Relaxed structures from a DFT study of interstitial Cl in amorphous In-Ga oxide (In:Ga = 1:2)

They can include metastable forms and reference structures, such as a clean host or a free molecule. Learned potentials proposed many of the starting structures, and made any amorphous part.

A periodic cell (ClGa48In24O108, charge -1), relaxed in r2SCAN:
181
Lattice="13.0232 0 0 0 13.0232 0 0 0 13.0232" pbc="T T T"
O 2.355 10.414 0.02
O 0.448 7.118 0.143
In 10.145 5.223 0.414
Ga 11.313 10.599 0.447
Ga 9.237 8.15 0.506
O 9.59 9.984 0.528
Ga 2.676 12.234 0.64
O 3.017 1.083 0.669
O 0.574 2.213 0.666
O 8.372 6.412 0.711
O 12.05 4.342 0.786
Ga 7.413 3.415 0.976
In 2.202 8.402 1.043
O 9.001 12.51 1.002
O 9.29 3.306 1.053
In 3.51 4.79 1.145
O 11.109 1.35 1.162
Ga 0.457 5.618 1.248
O 6.643 1.764 1.304
O 6.87 9.527 1.449
In 5.075 10.638 1.508
O 0.941 12.648 1.507
In 5.881 7.586 1.604
Ga 8.165 10.913 1.656
Ga 12.047 2.833 1.983
O 5.128 5.665 2.028
O 4.167 8.748 2.046
O 6.574 12.158 1.969
Ga 1.736 1.589 2.061
O 2.125 6.208 2.076
O 11.601 11.033 2.183
O 3.482 11.694 2.219
O 9.421 8.278 2.443
In 10.138 0.05 2.648
O 2.743 3.438 2.619
O 7.558 4.179 2.661
O 1.648 9.31 2.791
Ga 6.766 0.765 2.924
O 12.819 5.278 3.033
O 9.966 5.572 3.04
In 0.577 11.138 2.995
O 0.312 2.234 3.153
O 6.894 6.974 3.339
Ga 9.244 3.813 3.428
Ga 8.725 6.927 3.418
O 8.94 11.073 3.425
O 2.754 0.976 3.488
O 10.82 2.87 3.452
Ga 6.151 5.082 3.451
In 10.613 9.609 3.539
O 8.452 0.967 3.664
Ga 3.914 2.349 3.75
In 1.681 5.009 3.881
Ga 3.286 9.142 3.937
O 5.293 0.906 4.014
Ga 11.504 6.116 3.997
O 11.801 7.902 4.031
Ga 3.455 12.329 3.986
O 5.174 3.632 4.072
O 11.394 0.031 4.328
O 4.422 10.636 4.33
O 1.754 11.767 4.518
O 12.394 10.321 4.604
In 12.274 1.981 4.907
O 4.395 7.894 4.921
O 8.73 3.717 5.171
Ga 0.184 8.584 5.168
O 3.092 5.295 5.292
O 8.659 7.092 5.259
O 2.002 8.953 5.342
O 6.293 5.381 5.388
O 0.793 6.654 5.414
In 6.417 7.55 5.459
In 9.033 1.529 5.642
O 0.54 3.885 5.564
O 10.073 10.049 5.637
In 8.186 11.147 5.555
Ga 11.339 11.689 5.623
O 3.519 2.539 5.664
Ga 4.589 4.41 5.748
O 11.126 5.663 5.83
O 6.748 9.623 5.889
Ga 5.055 10.961 6.031
O 3.767 12.531 6.052
In 5.288 1.23 6.212
O 0.79 1.316 6.174
O 6.415 12.275 6.198
In 2.874 7.202 6.255
O 7.227 2.042 6.431
Ga 1.836 2.772 6.408
Ga 7.258 3.927 6.402
Ga 12.886 5.407 6.423
In 1.664 12.503 6.429
O 9.622 12.536 6.411
O 10.853 2.162 6.45
Ga 9.46 6.204 6.662
O 12.731 11.741 6.831
O 12.36 8.479 6.963
Ga 10.63 9.108 7.127
O 5.416 3.655 7.207
O 8.356 4.967 7.574
O 4.119 6.039 7.566
O 6.561 7.568 7.622
O 4.907 10.085 7.727
O 9.54 7.776 7.756
Ga 6.767 9.419 7.923
O 7.873 10.997 7.895
O 2.282 8.389 8.023
O 2.175 3.267 8.109
O 0.445 5.686 8.113
O 5.365 0.722 8.204
Ga 11.096 1.954 8.228
O 10.624 10.522 8.296
Ga 6.648 12.389 8.303
Ga 9.475 12.072 8.497
In 0.404 7.749 8.585
Ga 12.615 12.144 8.598
Ga 5.396 6.688 8.728
O 1.283 12.925 8.652
O 11.113 0.184 8.797
In 3.957 4.214 8.774
Ga 3.59 9.34 8.841
O 8.168 0.372 8.905
O 12.418 3.015 8.945
Ga 0.927 4.16 9.241
Cl 10.78 5.659 9.177
O 9.784 2.784 9.347
Ga 8.628 4.478 9.396
O 4.56 8.014 9.74
O 7.365 9.139 9.682
O 12.78 10.736 9.812
O 7.325 3.302 9.928
In 9.008 7.824 9.873
Ga 5.139 0.904 9.981
O 2.404 5.069 9.989
O 5.417 5.336 9.98
O 5.765 11.929 9.964
Ga 11.01 10.312 10.144
Ga 8.172 1.679 10.223
O 4.553 2.735 10.203
O 3.017 10.454 10.199
Ga 1.768 0.575 10.263
Ga 11.338 3.602 10.432
O 8.147 6.019 10.42
O 9.581 11.412 10.42
O 10.878 8.54 10.516
O 0.515 7.818 10.625
O 3.55 0.302 10.757
O 1.573 2.321 10.941
O 12.94 4.609 10.928
Ga 5.851 3.848 11.102
Ga 4.45 11.295 11.097
O 6.458 1.278 11.272
Ga 7.19 9.839 11.405
In 1.164 10.47 11.353
In 1.668 6.204 11.49
Ga 4.649 8.002 11.572
O 11.851 2.178 11.714
O 10.015 4.025 11.688
O 1.08 12.585 11.655
O 9.108 1.108 11.755
O 5.349 9.703 11.812
Ga 12.132 7.922 11.945
O 8.189 8.318 11.937
In 3.384 2.211 12.013
Ga 7.415 6.227 12.128
Ga 9.35 12.267 12.101
Ga 0.432 3.309 12.202
O 7.597 11.439 12.231
O 3.08 7.512 12.359
O 11.23 12.062 12.373
O 7.06 4.359 12.466
O 12.553 9.636 12.541
O 4.497 3.795 12.622
O 5.809 7.005 12.576
Ga 10.175 2.317 12.694
O 4.631 12.011 12.83
In 12.678 0.434 12.936
O 10.764 7.179 12.941
In 6.497 0.096 12.976
O 1.648 4.628 13.002

A periodic cell (ClGa48In24O108, charge -1), relaxed in HSE06:
181
Lattice="13.0232 0 0 0 13.0232 0 0 0 13.0232" pbc="T T T"
O 2.337 10.445 0.012
O 0.472 7.144 0.156
In 10.165 5.215 0.363
Ga 11.321 10.582 0.441
Ga 9.263 8.136 0.504
O 9.6 9.969 0.532
O 2.996 1.078 0.659
O 0.568 2.22 0.672
O 8.414 6.394 0.689
Ga 2.681 12.236 0.671
O 12.051 4.359 0.805
O 9.3 3.318 1.02
Ga 7.433 3.413 0.972
In 2.213 8.425 1.025
O 9.021 12.485 1.019
O 11.104 1.357 1.169
In 3.509 4.772 1.162
O 6.671 1.755 1.286
Ga 0.466 5.637 1.252
O 6.87 9.533 1.458
In 5.096 10.65 1.515
O 0.941 12.64 1.517
In 5.87 7.592 1.613
Ga 8.184 10.898 1.675
Ga 12.034 2.841 1.984
O 5.129 5.667 2.018
O 4.176 8.763 2.029
O 6.588 12.163 1.959
Ga 1.729 1.592 2.068
O 2.138 6.189 2.082
O 11.641 10.946 2.178
O 3.513 11.699 2.226
O 9.432 8.273 2.448
O 2.733 3.43 2.627
In 10.117 0.084 2.654
O 7.567 4.165 2.664
O 1.678 9.326 2.769
Ga 6.767 0.769 2.911
O 12.83 5.31 3.041
In 0.574 11.119 3.003
O 9.957 5.583 3.088
O 0.293 2.226 3.15
O 6.896 6.975 3.331
Ga 6.157 5.081 3.437
Ga 8.724 6.943 3.436
O 8.943 11.056 3.44
O 2.764 0.971 3.477
O 10.808 2.876 3.451
Ga 9.246 3.838 3.461
In 10.621 9.604 3.545
O 8.443 0.962 3.674
Ga 3.914 2.345 3.755
In 1.682 5.018 3.882
Ga 3.285 9.14 3.934
O 5.306 0.924 4.01
Ga 11.506 6.123 4.009
Ga 3.44 12.32 3.994
O 5.153 3.649 4.053
O 11.797 7.906 4.061
O 11.385 0.02 4.307
O 4.405 10.632 4.347
O 1.74 11.773 4.516
O 12.392 10.319 4.618
In 12.265 1.966 4.899
O 4.394 7.893 4.92
O 8.718 3.703 5.19
Ga 0.174 8.583 5.196
O 3.086 5.294 5.294
O 8.638 7.088 5.275
O 1.996 8.932 5.324
O 6.287 5.382 5.371
O 0.792 6.655 5.44
In 6.409 7.546 5.464
O 0.545 3.888 5.556
O 10.076 10.044 5.644
In 8.187 11.129 5.567
Ga 11.326 11.689 5.618
In 9.005 1.526 5.65
O 3.528 2.535 5.667
Ga 4.587 4.406 5.73
O 11.124 5.665 5.837
O 6.748 9.618 5.897
Ga 5.052 10.954 6.038
O 3.753 12.53 6.046
In 5.285 1.203 6.201
O 0.799 1.331 6.151
In 2.876 7.203 6.247
O 6.408 12.26 6.202
O 7.199 2.048 6.418
O 10.843 2.13 6.435
Ga 1.84 2.785 6.402
Ga 7.242 3.934 6.412
Ga 12.882 5.396 6.421
In 1.65 12.521 6.417
O 9.602 12.53 6.393
Ga 9.454 6.201 6.67
O 12.723 11.769 6.82
O 12.366 8.486 6.987
Ga 10.632 9.103 7.132
O 5.41 3.699 7.208
O 8.351 4.963 7.581
O 4.085 6.056 7.583
O 6.537 7.574 7.624
O 4.9 10.082 7.731
O 9.553 7.765 7.763
Ga 6.759 9.42 7.933
O 7.864 10.999 7.903
O 2.281 8.398 8.016
O 2.172 3.281 8.103
O 0.419 5.672 8.114
O 5.374 0.733 8.197
Ga 11.086 1.951 8.216
O 10.619 10.52 8.293
Ga 6.648 12.396 8.304
Ga 9.475 12.067 8.51
In 0.425 7.721 8.575
Ga 12.615 12.149 8.589
O 1.278 12.937 8.643
Ga 5.372 6.693 8.726
O 11.109 0.181 8.774
In 3.948 4.222 8.776
Ga 3.583 9.342 8.849
O 8.169 0.365 8.912
O 12.416 2.997 8.938
Ga 0.92 4.164 9.242
Cl 10.766 5.633 9.171
O 9.784 2.772 9.339
Ga 8.635 4.475 9.403
O 4.558 8.021 9.747
O 7.388 9.141 9.684
O 12.786 10.742 9.797
In 9.009 7.814 9.874
O 5.738 11.941 9.947
Ga 5.13 0.905 9.973
O 7.339 3.303 9.957
O 2.394 5.074 9.988
O 5.41 5.338 9.974
Ga 11.025 10.296 10.13
Ga 8.165 1.671 10.231
O 4.559 2.742 10.203
O 3.018 10.456 10.211
Ga 1.759 0.599 10.251
Ga 11.346 3.58 10.423
O 8.154 6.019 10.43
O 9.624 11.42 10.428
O 10.87 8.531 10.503
O 0.494 7.745 10.606
O 3.537 0.321 10.754
O 1.583 2.333 10.95
O 12.935 4.589 10.923
Ga 5.844 3.858 11.1
Ga 4.459 11.29 11.101
O 6.456 1.257 11.263
In 1.158 10.531 11.349
Ga 7.211 9.83 11.414
In 1.685 6.203 11.498
Ga 4.66 8.01 11.576
O 1.036 12.62 11.623
O 11.854 2.176 11.726
O 10.022 4.015 11.665
O 9.108 1.101 11.761
O 5.368 9.706 11.797
Ga 12.146 7.918 11.926
O 8.204 8.315 11.942
In 3.386 2.199 12.011
Ga 7.419 6.225 12.135
Ga 9.368 12.264 12.109
Ga 0.439 3.312 12.204
O 7.615 11.446 12.212
O 3.083 7.532 12.349
O 11.237 12.075 12.418
O 7.03 4.367 12.48
O 12.543 9.648 12.478
O 4.467 3.79 12.625
O 5.827 7.03 12.586
Ga 10.179 2.312 12.685
O 4.647 12.006 12.83
O 10.792 7.174 12.934
In 6.508 0.085 12.965
In 12.682 0.443 12.956
O 1.639 4.643 13.002

A periodic cell (Ga48In24O108), relaxed in r2SCAN:
180
Lattice="13.0232 0 0 0 13.0232 0 0 0 13.0232" pbc="T T T"
In 12.741 0.393 0.007
O 2.338 10.45 0.04
O 0.478 7.166 0.175
Ga 9.267 8.128 0.537
O 9.596 9.983 0.534
Ga 11.314 10.615 0.459
O 9.317 3.375 0.554
O 8.464 6.356 0.625
O 2.964 1.113 0.672
O 0.513 2.231 0.662
O 12.025 4.389 0.714
Ga 2.712 12.253 0.682
Ga 7.474 3.459 0.923
O 9.026 12.498 1.031
In 2.206 8.434 1.066
In 3.53 4.801 1.178
O 11.121 1.301 1.275
O 6.747 1.789 1.292
Ga 0.464 5.656 1.261
O 6.875 9.522 1.506
In 5.096 10.65 1.513
O 0.968 12.648 1.555
In 5.865 7.587 1.693
Ga 8.166 10.908 1.683
Ga 12.02 2.906 1.992
O 5.196 5.619 2.048
O 6.59 12.18 1.964
Ga 1.739 1.641 2.092
O 2.148 6.21 2.103
O 4.164 8.764 2.077
O 11.62 11.013 2.199
O 3.516 11.708 2.244
O 9.419 8.29 2.468
O 2.752 3.437 2.64
O 7.681 4.12 2.653
In 10.134 12.979 2.73
O 1.65 9.318 2.819
Ga 6.797 0.784 2.922
O 12.834 5.23 3.016
In 0.581 11.138 3.034
O 0.286 2.261 3.146
O 9.969 5.614 3.174
O 10.79 2.909 3.444
O 6.941 6.933 3.378
O 2.759 0.989 3.51
Ga 6.245 5.032 3.461
Ga 8.764 6.974 3.516
O 8.963 11.063 3.452
Ga 9.28 3.912 3.615
In 10.644 9.587 3.564
O 8.467 0.945 3.712
Ga 3.942 2.347 3.771
In 1.704 5.025 3.914
O 5.316 0.907 4.011
Ga 11.557 6.112 4.008
O 11.869 7.892 4.025
Ga 3.306 9.14 3.952
Ga 3.465 12.335 4.009
O 5.221 3.62 4.081
O 4.429 10.633 4.347
O 11.427 0.006 4.364
O 1.77 11.761 4.543
O 12.393 10.316 4.635
In 12.284 1.966 4.914
O 4.42 7.87 4.918
Ga 0.219 8.581 5.188
O 8.768 3.772 5.335
O 3.128 5.266 5.335
O 6.361 5.348 5.426
O 0.828 6.621 5.447
O 8.676 7.123 5.363
O 2.034 8.936 5.361
In 6.42 7.513 5.513
O 0.552 3.882 5.57
In 8.193 11.09 5.591
In 9.023 1.478 5.69
O 3.566 2.54 5.697
O 10.057 9.948 5.66
Ga 11.345 11.657 5.666
Ga 4.65 4.397 5.762
O 11.155 5.626 5.827
O 6.726 9.6 5.912
Ga 5.061 10.944 6.045
O 3.78 12.531 6.063
In 5.306 1.194 6.217
O 0.82 1.319 6.165
O 6.425 12.256 6.222
In 2.917 7.194 6.275
Ga 1.861 2.777 6.406
In 1.674 12.504 6.449
O 9.64 12.466 6.43
O 7.236 2.03 6.478
O 10.856 2.086 6.459
Ga 12.896 5.389 6.452
Ga 7.289 3.914 6.565
Ga 9.492 6.098 6.664
O 12.749 11.717 6.853
O 12.403 8.483 6.954
Ga 10.639 8.987 7.127
O 5.452 3.693 7.27
O 4.169 6.078 7.6
O 8.502 4.912 7.742
O 6.618 7.554 7.676
O 4.886 10.067 7.743
O 9.795 7.521 7.895
O 7.858 10.966 7.913
Ga 6.726 9.416 7.957
O 2.124 3.333 8.103
O 2.285 8.349 8.051
O 5.38 0.733 8.222
Ga 11.064 1.856 8.242
O 0.15 5.694 8.214
O 10.576 10.398 8.305
Ga 6.637 12.377 8.328
Ga 9.471 11.975 8.539
In 0.388 7.765 8.614
Ga 12.643 12.1 8.618
O 1.28 12.932 8.655
O 11.113 0.09 8.826
In 3.916 4.25 8.784
Ga 5.45 6.679 8.799
O 8.18 0.301 8.932
O 12.346 3.034 8.893
Ga 3.583 9.313 8.869
Ga 0.855 4.191 9.251
O 9.781 2.639 9.395
Ga 8.594 4.565 9.623
O 7.347 9.172 9.716
O 4.596 8.027 9.78
O 12.812 10.646 9.765
In 8.979 7.863 9.882
Ga 5.094 0.914 9.991
O 7.329 3.304 9.991
O 2.334 5.124 9.952
O 5.327 5.325 10.039
O 5.733 11.936 9.98
Ga 11.057 10.194 10.123
Ga 8.168 1.654 10.199
O 4.496 2.743 10.207
O 3.02 10.444 10.218
Ga 1.724 0.602 10.268
O 7.87 6.183 10.322
Ga 11.283 3.554 10.363
O 10.926 8.405 10.457
O 9.622 11.274 10.464
O 0.568 7.852 10.653
O 3.499 0.323 10.775
O 12.863 4.622 10.907
O 10.039 4.821 10.873
O 1.464 2.339 10.962
Ga 5.804 3.838 11.125
Ga 4.434 11.307 11.123
O 6.428 1.29 11.263
In 1.174 10.471 11.349
Ga 7.168 9.829 11.445
In 1.696 6.229 11.509
Ga 4.641 8.032 11.613
O 0.991 12.585 11.606
O 9.037 0.97 11.751
O 11.634 2.341 11.778
Ga 12.171 7.93 11.946
O 5.333 9.73 11.871
In 3.301 2.246 12.005
O 8.2 8.334 11.97
Ga 7.364 6.305 12.132
Ga 9.336 12.142 12.114
Ga 0.334 3.387 12.243
O 7.574 11.423 12.264
O 3.079 7.534 12.392
O 11.225 12.127 12.436
O 7.007 4.428 12.455
O 12.501 9.682 12.466
O 4.455 3.789 12.64
O 5.788 7.065 12.656
Ga 10.145 1.93 12.832
O 4.623 12.047 12.848
In 6.511 0.123 12.97
O 1.627 4.65 13.01
In 10.19 5.227 13.009
O 10.827 7.219 12.972
